Relaxed surfaces of Lu5TiZr2N8 (C2/m)

Miller indices refer to the conventional cell with roughly a = 11.2 Å, b = 6.5 Å, c = 6.5 Å, beta = 125.1°. A slab's termination, or an adsorbate's site, needn't be the most stable one. Unless it was free, the lattice is the bulk crystal's, which may come from another functional.

A (100) slab (15 Lu, 24 N, 3 Ti and 6 Zr atoms), relaxed in PBEsol with the first 16 atoms held:
48
Lattice="6.4891 0 0 0 6.5001 0 0 0 26.8182" pbc="T T F"
N 3.245 6.47 12.212
Lu 1.622 1.635 12.277
Lu 4.867 1.635 12.277
N 0 3.3 12.342
N 3.245 3.308 12.276
Zr 1.622 4.885 12.277
Zr 4.867 4.885 12.277
N 0 6.463 12.277
N 1.573 4.845 14.538
N 4.917 4.845 14.538
Lu 0 0.02 14.572
Lu 3.245 0.02 14.572
N 1.573 1.695 14.607
N 4.917 1.695 14.607
Ti 0 3.27 14.572
Lu 3.245 3.27 14.572
N 0 0.05 7.665
N 0 3.171 7.691
N 3.245 3.168 7.665
Lu 1.631 4.874 7.724
Lu 4.858 4.874 7.724
N 3.245 0.041 7.75
Zr 1.633 1.603 7.824
Zr 4.857 1.603 7.824
N 1.664 1.581 9.922
N 4.825 1.581 9.922
Lu 0 3.276 10.018
Lu 3.245 3.267 10.001
N 1.673 4.923 9.965
N 4.816 4.923 9.965
Lu 0 6.487 10.002
Ti 3.245 6.454 10.012
Lu 1.61 4.891 16.845
Lu 4.879 4.891 16.845
N 0 0.078 16.91
N 3.245 0.058 16.933
Zr 1.609 1.668 16.859
Zr 4.881 1.668 16.859
N 0 3.246 16.863
N 3.245 3.235 16.911
Ti 3.245 0.018 18.91
N 1.683 1.602 19.098
N 4.806 1.602 19.098
Lu 0 3.289 19.114
N 1.7 4.991 19.145
N 4.789 4.991 19.145
Lu 0 0.037 19.173
Lu 3.245 3.29 19.172

A (11-1) slab (15 Lu, 24 N, 3 Ti and 6 Zr atoms), relaxed in PBEsol with the first 16 atoms held:
48
Lattice="6.4839 0 0 0.001 6.5043 0 0 0 26.8196" pbc="T T F"
N 1.602 1.635 12.212
N 4.892 1.634 12.249
Zr 0.005 3.236 12.283
Lu 3.247 3.236 12.283
N 1.603 4.839 12.316
Lu 0.006 6.489 12.283
Lu 3.248 6.489 12.283
N 4.893 4.838 12.353
Lu 1.628 1.603 14.579
Lu 4.87 1.603 14.579
N 3.275 3.303 14.579
N 6.465 3.295 14.551
Zr 1.629 4.855 14.579
Ti 4.871 4.855 14.579
N 3.276 6.415 14.607
N 6.466 6.407 14.579
Lu 0.005 0.004 7.722
N 4.829 1.596 7.734
Lu 0.012 3.243 7.747
Lu 3.237 3.25 7.723
N 1.658 4.919 7.684
N 4.825 4.918 7.704
Zr 3.228 0.008 7.848
N 1.65 1.597 7.793
N 3.221 0.05 9.944
N 0.029 0.067 9.953
Ti 1.603 1.636 10.009
Zr 4.88 1.629 10.006
N 0.031 3.183 9.973
N 3.218 3.176 9.953
Lu 1.617 4.86 10.013
Lu 4.877 4.86 10.018
Lu 0.004 3.247 16.844
N 4.853 1.575 16.95
Lu 3.255 3.239 16.856
N 1.653 4.868 16.901
N 4.851 4.867 16.871
Zr 3.256 6.444 16.854
Lu 0.005 6.455 16.855
N 1.647 1.577 16.957
Ti 1.633 1.583 18.933
N 3.219 0.052 19.126
Zr 4.877 1.593 19.066
Lu 4.872 4.844 19.138
N 0.044 0.06 19.172
N 0.04 3.119 19.162
N 3.222 3.117 19.172
Lu 1.631 4.838 19.167
